Relaxed structures: amorphous Si53B25Ge16Al6 oxide

A learned potential made each cell by melting and quenching, and DFT then relaxed it at 0 K.

A cell of the glass, with its volume free (Al2B8Ge6O63Si18), relaxed in r2SCAN+rVV10:
97
Lattice="11.2321 0 0 0 11.2321 0 0 0 11.2321" pbc="T T T"
Si 0.116 11.003 0.047
O 3.806 10.215 0.319
Ge 4.016 0.726 0.391
O 5.613 6.278 0.383
O 5.662 1.222 0.608
O 9.912 3.379 0.946
O 4.22 3.967 0.916
O 2.632 7.542 0.862
O 1.022 9.902 0.866
O 10.348 0.389 1.103
B 6.096 7.308 1.125
Al 9.266 1.711 1.22
O 7.469 7.519 1.176
Ge 2.579 9.28 1.179
Ge 8.477 6.13 1.382
O 3.009 1.483 1.605
O 10.07 6.634 1.73
B 2.075 6.768 1.85
O 5.302 8.142 1.825
O 2.634 5.598 2.256
Si 3.809 4.518 2.382
O 7.664 4.961 2.386
O 0.951 7.187 2.51
O 8.547 1.592 2.795
B 10.938 6.724 2.79
B 3.267 1.903 2.877
O 3.141 9.234 2.861
O 5.1 5.195 3.111
Si 4.728 8.969 3.086
O 3.293 3.231 3.216
O 5.452 10.423 3.208
Si 6.626 5.162 3.652
O 3.509 0.971 3.842
O 10.562 6.399 4.052
Si 9.235 1.426 4.206
O 10.62 2.291 4.199
Si 4.91 0.297 4.26
O 5.969 1.489 4.41
O 7.027 6.576 4.354
O 4.976 8.139 4.459
O 9.475 11.078 4.646
O 6.76 3.995 4.731
O 0.8 4.748 4.889
B 0.218 5.987 5.03
Si 6.803 2.509 5.343
Si 6.259 7.645 5.302
O 8.323 2.016 5.412
Ge 0.178 3.224 5.422
O 10.961 8.877 5.52
O 4.602 10.732 5.639
O 7.211 8.916 5.729
O 1.497 2.192 5.879
Ge 10.201 10.35 6.024
O 0.489 6.725 6.134
B 0.107 7.989 6.531
O 2.477 11.082 6.624
B 3.83 0.002 6.655
O 10.242 3.562 6.712
O 5.84 6.918 6.694
O 6.192 2.484 6.846
O 11.132 0.279 6.905
Si 1.365 0.978 6.947
Si 7.394 9.703 7.147
O 6.937 11.229 7.169
O 9.057 9.773 7.411
O 4.429 0.682 7.667
Si 5.976 1.172 7.775
O 0.073 8.35 7.822
Si 10.375 4.343 8.101
O 9.349 5.61 8.216
O 0.686 4.806 8.266
Si 5.957 7.345 8.259
O 6.593 8.856 8.278
O 1.547 1.676 8.363
O 4.467 7.275 8.906
Al 10.172 9.089 8.901
O 7.004 6.405 9.086
O 6.323 1.452 9.289
B 3.808 6.142 9.326
Si 8.593 6.423 9.391
O 9.991 3.491 9.457
O 4.529 4.966 9.461
O 2.474 6.128 9.602
O 9.159 7.876 9.615
Si 1.404 4.919 9.717
Si 2.01 1.895 9.875
O 10.723 10.275 9.98
O 3.538 1.426 10.11
O 1.99 3.49 10.161
O 1.061 1.019 10.807
Si 6.702 1.923 10.786
O 6.611 3.576 10.815
O 0.211 5.216 10.81
Si 10.124 4.247 10.894
O 8.84 5.486 10.864
Ge 5.296 4.67 10.989
O 8.169 1.52 11.142

A cell of the glass, with its volume free (Al2B10Ge5O66Si19), relaxed in r2SCAN+rVV10:
102
Lattice="11.294 0 0 0 11.294 0 0 0 11.294" pbc="T T T"
Si 1.686 6.303 0.086
O 5.3 5.964 0.273
O 9.192 6.887 0.276
B 6.129 7.054 0.33
O 2.273 7.794 0.268
B 8.334 7.669 0.993
O 2.901 10.303 1.161
O 5.46 2.166 1.277
O 8.095 3.409 1.325
O 7.1 7.134 1.294
O 10.224 2.386 1.357
O 8.627 8.954 1.384
O 1.503 5.55 1.513
B 9.863 9.505 1.643
O 9.871 10.935 1.617
Ge 2.876 8.616 1.7
B 9.316 3.551 1.758
O 2.154 2.966 1.854
O 4.538 8.107 1.939
O 10.952 8.8 1.888
Al 6.639 2.971 2.219
Ge 10.675 0.942 2.368
O 9.949 4.502 2.425
Si 2.154 4.478 2.525
B 2.127 1.882 2.678
O 1.032 1.01 2.799
O 6.148 4.429 2.934
O 3.568 4.936 3.102
B 5.29 7.973 3.087
O 2.022 8.165 3.103
Al 0.298 8.041 3.322
O 7.2 1.764 3.381
O 3.167 1.639 3.528
O 5.994 9.094 3.481
B 8.048 0.84 3.674
O 1.064 4.293 3.707
Si 10.853 4.895 3.729
Si 5.047 5.216 3.745
O 9.566 1.404 3.762
O 10.897 6.471 3.768
O 5.349 6.813 3.799
O 8.013 10.823 3.889
Si 7.202 9.512 4.443
O 8.287 8.297 4.594
O 11.132 9.039 4.673
O 10.175 3.886 4.873
Si 3.215 1.606 5.14
Si 9.947 2.326 5.177
O 5.102 4.62 5.267
O 4.711 1.965 5.613
O 2.406 0.32 5.812
O 11.142 1.455 5.777
O 2.141 2.667 5.849
B 8.5 7.636 5.791
O 6.691 9.922 5.933
Si 11.09 8.219 6.028
O 8.641 2.093 6.05
O 1.087 7.27 6.146
O 9.743 7.287 6.203
Si 5.123 3.391 6.302
O 3.397 6.61 6.418
Si 1.308 1.386 6.463
O 7.441 7.534 6.685
B 2.04 6.593 6.779
O 6.54 3.212 7.031
Si 7.086 9.028 7.236
O 11.08 9.238 7.298
Si 7.913 2.514 7.433
O 4.035 3.758 7.446
Ge 3.622 5.42 7.737
O 1.853 5.733 7.872
O 8.482 9.602 7.862
O 1.124 1.253 8.047
O 8.833 3.583 8.225
O 7.749 1.142 8.274
O 5.886 9.062 8.293
Si 9.971 9.419 8.453
O 4.733 5.844 9.014
B 9.389 4.337 9.218
O 9.42 5.689 9.201
O 10.422 10.796 9.196
Ge 0.678 0.265 9.405
O 10.03 8.212 9.508
Si 7.317 0.751 9.794
Si 5.868 9.386 9.88
O 1.977 10.584 9.955
O 5.978 1.579 10.051
O 7.052 10.485 10.11
Si 10.082 6.779 10.232
O 9.985 3.723 10.308
O 4.464 10.004 10.326
Si 4.376 5.212 10.477
O 4.548 3.623 10.569
O 2.781 5.418 10.609
O 0.285 6.335 10.599
O 6.142 8.012 10.645
O 0.263 1.374 10.7
O 8.544 1.185 10.77
Ge 9.99 2.089 10.856
O 3.581 1.134 11.006
Si 3.245 10.843 10.961
Si 4.872 2.136 11.103

A cell of the glass, with its volume free (Al2B8Ge6O65Si19), relaxed in r2SCAN+rVV10:
100
Lattice="11.3191 0 0 0 11.3191 0 0 0 11.3191" pbc="T T T"
O 2.098 7.812 0.057
O 9.65 8.521 0.096
O 8.13 4.666 0.375
Ge 0.61 3.683 0.524
O 10.256 3.308 0.747
B 0.89 10.701 0.721
O 1.159 5.346 0.811
B 4.392 4.01 0.984
O 5.644 4.546 1.036
O 2.133 11.209 1.066
Si 9.008 3.994 1.541
O 0.209 9.978 1.65
Ge 10.116 8.951 1.701
O 1.343 2.737 1.786
O 3.797 3.632 2.14
O 8.134 2.94 2.424
O 9.505 5.155 2.51
O 8.767 9.683 2.583
O 10.514 7.526 2.674
Si 2.392 3.313 2.87
O 1.886 4.732 3.49
Si 9.758 6.359 3.528
Si 7.496 2.682 3.896
B 9.057 9.838 3.912
O 2.541 2.22 4.041
O 5.897 3.119 4.014
O 7.641 1.095 4.202
O 8.43 6.958 4.249
O 3.128 7.043 4.276
O 10.375 9.9 4.271
O 1.592 9.192 4.449
Si 2.606 5.564 4.671
O 6.234 5.654 4.699
O 10.624 5.682 4.729
O 4.275 9.331 4.841
O 8.087 9.873 4.885
Si 5.426 4.316 4.994
Si 2.915 8.46 5.038
O 8.211 3.496 5.068
O 3.866 4.638 5.098
B 4.322 10.645 5.199
Si 0.199 9.362 5.26
O 3.135 11.311 5.299
Si 7.389 6.55 5.437
Ge 7.19 11.238 5.401
O 5.474 0.001 5.481
Si 2.66 1.52 5.483
O 1.585 5.748 5.907
O 11.143 7.909 5.853
Si 0.064 6.307 6.001
O 6.681 7.872 6.013
O 1.252 1.546 6.28
O 3.808 2.232 6.351
O 0.323 10.421 6.472
O 5.803 3.823 6.617
O 2.657 8.238 6.618
O 10.008 1.227 6.721
Al 7.793 3.982 6.678
O 8.012 5.684 6.653
Si 0.154 0.608 7.021
O 7.783 0.45 7.066
B 8.774 1.531 7.18
B 6.34 8.24 7.286
Si 4.541 3.058 7.492
O 10.925 5.954 7.517
O 6.435 9.54 7.627
O 8.357 2.697 7.681
B 2.3 8.277 7.933
O 3.438 4.021 8.188
O 5.905 7.255 8.156
O 1.023 8.028 8.366
O 0.269 0.559 8.622
O 5.159 2.16 8.631
Al 7.301 10.69 8.561
Si 11.049 7.09 8.679
O 9.67 7.876 8.805
O 3.274 8.639 8.814
O 8.629 10.083 9.448
O 2.38 0.254 9.617
B 1.008 0.146 9.68
O 6.471 0.283 9.717
Si 6.191 6.925 9.71
Ge 2.741 4.151 9.774
O 6.429 5.314 9.843
O 2.43 5.855 9.806
Si 8.845 8.61 10.008
Si 5.702 1.603 10.064
O 1.253 3.277 10.227
O 11.283 6.473 10.165
O 7.455 7.782 10.227
Ge 3.57 8.311 10.502
O 6.618 2.78 10.676
O 4.893 7.204 10.656
O 0.364 10.94 10.78
Si 1.381 6.419 10.929
O 3.859 3.829 11.048
O 4.503 1.266 11.138
Si 6.679 4.331 11.109
Ge 3.325 11.317 11.094
O 4.177 9.8 11.162

A cell of the glass, with its volume free (Al3B9Ge5O64Si18), relaxed in r2SCAN+rVV10:
99
Lattice="11.3004 0 0 0 11.3004 0 0 0 11.3004" pbc="T T T"
Si 1.06 0.035 0.244
O 4.25 4.962 0.315
O 6.475 7.47 0.275
O 7.117 3.962 0.436
O 2.649 0.134 0.471
O 8.793 10.605 0.806
Si 3.605 1.317 1.039
Si 7.851 7.033 1.028
O 9.858 2.554 1.149
O 0.329 0.109 1.715
O 4.923 0.699 1.687
B 7.82 11.008 1.697
Si 4.112 5.08 1.955
O 6.821 10.158 2.02
O 7.872 0.969 2.184
O 2.767 2.097 2.191
Al 6.871 4.213 2.16
O 8.404 8.041 2.202
O 2.617 4.505 2.342
O 7.339 5.955 2.269
Si 8.922 2.167 2.418
B 2.078 3.282 2.41
O 4.253 6.594 2.351
O 5.229 4.114 2.615
O 0.743 3.074 2.673
O 4.223 9.403 2.773
Ge 5.32 10.695 2.787
Ge 0.442 1.355 2.946
O 8.133 3.401 3.013
Al 4.379 7.837 3.524
O 10.014 1.543 3.551
Ge 7.585 7.28 3.594
O 6.072 7.739 4.202
O 1.332 0.739 4.269
O 5.783 11.254 4.374
O 3.062 7.646 4.632
O 8.873 6.938 4.684
O 0.346 7.16 4.665
O 2.493 2.925 5.193
O 2.106 5.23 5.181
O 3.669 0.537 5.266
Si 1.857 6.841 5.255
B 5.012 0.387 5.415
Si 2.298 1.344 5.433
Al 9.642 1.468 5.378
Si 10.282 6.8 5.469
O 7.939 1.428 5.58
B 2.795 4.174 5.666
O 10.543 0.075 5.922
O 10.176 2.969 6.043
O 10.465 5.294 5.991
B 9.706 4.192 6.32
O 5.608 0.668 6.608
O 3.812 4.303 6.58
O 1.552 1.054 6.843
O 1.698 7.233 6.837
O 10.184 7.837 6.758
Si 7.072 1.278 6.908
O 8.491 4.469 6.926
Si 0.228 0.184 7.183
O 6.813 2.644 7.75
O 6.037 5.132 7.755
Si 4.442 4.934 7.917
O 0.742 10.11 7.906
O 7.899 0.327 7.953
Si 7.318 4.152 7.962
B 10.111 7.561 8.05
O 10.584 0.913 8.306
O 3.759 6.369 8.273
Si 2.207 6.811 8.285
O 9.319 6.588 8.639
O 1.253 5.561 8.772
Si 9.158 0.476 8.919
O 10.839 8.174 9.108
O 4.103 3.951 9.154
Si 0.871 9.228 9.232
O 3.504 10.458 9.193
O 2.042 8.102 9.267
O 7.844 4.402 9.488
O 9.333 10.291 9.588
B 4.13 9.636 9.841
O 10.792 3.784 9.954
O 8.938 1.598 10.08
Si 0.729 4.836 10.128
Ge 9.876 6.768 10.301
O 6.984 9.515 10.462
O 4.762 8.729 10.551
Si 3.593 3.844 10.668
O 0.741 9.995 10.66
O 0.522 1.35 10.755
Ge 10.367 2.304 10.797
O 1.966 4.077 10.803
B 7.752 4.621 10.801
Si 8.557 9.668 10.833
B 6.088 8.576 10.887
O 0.012 6.072 10.984
O 3.945 2.352 11.16
O 9.075 8.118 11.174
O 8.54 5.83 11.274

A cell of the glass, with its volume free (AlB9Ge6O65Si19), relaxed in r2SCAN+rVV10:
100
Lattice="11.4923 0 0 0 11.4923 0 0 0 11.4923" pbc="T T T"
O 10.232 2.457 0.138
O 10.328 7.355 0.262
Si 4.999 10.233 0.359
O 5.454 3.509 0.594
O 7.934 2.644 0.742
B 9.263 2.7 1.037
B 2.446 7.41 1.235
O 5.526 9.027 1.309
O 4.441 11.396 1.299
Si 6.592 2.986 1.596
O 10.031 5.233 1.605
Si 9.897 6.847 1.716
O 3.718 7.16 1.656
O 8.342 7.18 2.041
O 1.543 7.986 2.054
O 6.1 1.649 2.346
O 9.668 3.026 2.331
Si 4.787 8.088 2.416
Si 4.763 0.797 2.601
B 10.151 4.274 2.563
O 6.903 4.142 2.685
O 3.473 1.748 2.783
O 10.73 7.483 2.953
O 5.828 7.14 3.172
Si 0.726 7.904 3.442
O 4.001 9.004 3.503
O 1.369 3.066 3.581
Ge 7.513 7.023 3.561
O 10.746 4.596 3.744
O 1.434 0.405 3.833
Si 2.302 1.778 3.883
O 5.004 11.377 3.921
B 6.899 4.413 4.024
O 0.763 9.27 4.262
O 1.334 6.755 4.416
O 7.593 5.521 4.451
Si 0.314 3.735 4.597
Si 4.559 10.004 4.649
O 8.068 8.247 4.658
O 6.211 3.603 4.89
Ge 0.621 10.845 4.955
O 10.41 11.107 5.024
O 2.945 1.958 5.329
O 11.066 2.518 5.401
O 5.767 9.277 5.419
O 7.893 10.739 5.508
O 0.994 4.764 5.645
B 1.197 6.113 5.604
Si 7.344 9.239 5.715
O 3.419 10.27 5.736
O 8.921 1.613 5.949
B 9.78 2.654 5.865
Si 9.211 0.016 6.01
B 5.978 3.634 6.244
O 9.318 3.901 6.192
O 1.176 11.001 6.617
O 5.229 2.649 6.824
O 1.273 6.798 6.812
Ge 3.55 2.216 6.922
O 6.494 4.634 7.024
Si 2.722 10.803 7.093
O 9.301 6.538 7.229
O 7.62 8.781 7.242
Ge 9.539 4.842 7.614
O 9.481 11.138 7.564
O 3.437 0.642 7.679
O 2.556 3.353 7.714
O 11.178 4.736 8.216
Ge 8.199 7.492 8.225
Ge 0.728 6.121 8.328
O 2.829 9.738 8.304
Si 6.842 4.882 8.592
O 8.384 4.378 8.837
O 6.858 6.509 8.803
O 5.42 9.832 8.858
O 7.222 11.47 8.873
Si 8.839 0.2 8.956
O 9.574 1.654 9.203
O 0.096 7.349 9.336
Si 3.957 9.227 9.335
Al 2.089 3.453 9.369
O 2.074 5.442 9.365
O 3.73 7.605 9.357
B 6.29 10.694 9.53
O 5.862 4.083 9.563
O 9.076 8.115 9.588
O 0.582 2.757 9.795
O 9.335 10.784 10.201
Si 10.845 1.862 10.262
Si 3.082 6.459 10.296
Si 10.526 8.062 10.328
O 3.461 3.13 10.365
B 10.684 10.718 10.497
O 11.431 0.356 10.579
O 11.228 9.489 10.646
Si 4.741 4.005 10.738
O 4.229 5.544 10.912
O 3.794 9.718 10.88
O 6.198 10.786 10.898
O 2.106 7.062 11.443

A cell of the glass, with its volume free (Al2B8Ge6O63Si18), relaxed in r2SCAN+rVV10:
97
Lattice="11.4955 0 0 0 11.4955 0 0 0 11.4955" pbc="T T T"
Si 3.228 8.882 0.172
Si 9.327 8.391 0.354
O 10.549 4.496 0.803
O 7.299 4.44 0.878
O 9.442 6.869 0.878
O 3.649 7.504 0.879
O 3.729 10.158 1.062
O 8.845 9.522 1.39
Si 7.637 10.608 1.372
Si 10.344 5.88 1.738
O 0.298 6.516 1.937
O 6.223 10.006 1.887
O 4.972 5.522 2.036
O 8.04 0.366 2.296
Si 4.012 6.742 2.282
Si 4.751 10.621 2.255
O 4.885 0.722 2.495
Al 6.392 4.639 2.468
O 6.048 3.009 2.856
O 2.6 6.34 2.999
O 9.663 5.387 3.068
Si 1.15 6.963 3.261
O 4.645 7.847 3.291
O 1.088 8.587 3.375
Si 5.647 1.682 3.6
O 8.503 7.768 3.626
B 7.884 0.148 3.676
O 4.193 10.101 3.695
O 7.22 5.405 3.803
Si 8.568 6.221 4.019
B 4.011 8.8 4.034
O 6.891 0.868 4.292
O 8.62 10.724 4.294
B 0.432 9.265 4.395
O 0.499 6.333 4.595
Al 8.982 9.077 4.691
O 4.702 2.017 4.898
O 10.717 8.897 4.854
O 1.087 10.319 5.046
O 3.16 8.484 5.078
O 9.378 6.14 5.474
O 11.035 4.17 5.61
Si 10.947 5.797 5.684
O 10.323 1.73 6.203
O 5.506 8.102 6.198
O 8.104 8.783 6.166
Si 4.352 2.367 6.405
O 3.415 3.724 6.439
Ge 3.815 8.065 6.61
B 9.654 0.626 6.683
Ge 0.434 10.446 6.661
Si 10.886 3.104 6.766
O 10.256 10.915 6.761
Si 6.731 8.846 6.936
O 2.974 6.593 7.049
O 3.611 1.105 7.085
O 8.397 0.799 7.181
O 11.488 6.176 7.192
O 5.61 2.713 7.419
O 6.427 10.425 7.389
O 0.786 2.927 7.534
O 0.621 8.94 7.529
Ge 3.464 5.04 7.591
O 1.275 0.085 7.683
O 3.526 9.287 7.797
O 7.631 4.271 7.936
O 9.954 3.681 8.033
O 5.114 5.201 8.159
Ge 11.354 7.569 8.241
Si 7.578 11.278 8.153
Si 2.671 0.606 8.292
Si 6.081 3.931 8.354
O 6.885 8.03 8.354
B 8.768 3.989 8.531
O 9.653 7.481 8.605
Si 1.532 3.2 8.918
O 2.388 4.563 8.907
O 8.63 10.247 8.863
Ge 8.357 8.532 9.107
B 3.601 9.703 9.094
O 7.035 0.796 9.324
O 2.377 1.894 9.274
O 3.358 11.039 9.3
O 0.687 7.432 9.807
O 6.179 3.656 9.959
O 8.822 4.023 10.042
O 0.386 3.349 10.135
O 3.852 8.891 10.155
B 7.351 0.775 10.654
Ge 10.488 4.092 10.685
O 8.121 8.27 10.787
B 0.532 8.369 10.84
Si 7.253 3.505 11.136
O 10.761 8.788 11.196
O 7.66 1.969 11.305
O 7.413 11.116 11.335
O 1.599 8.909 11.484
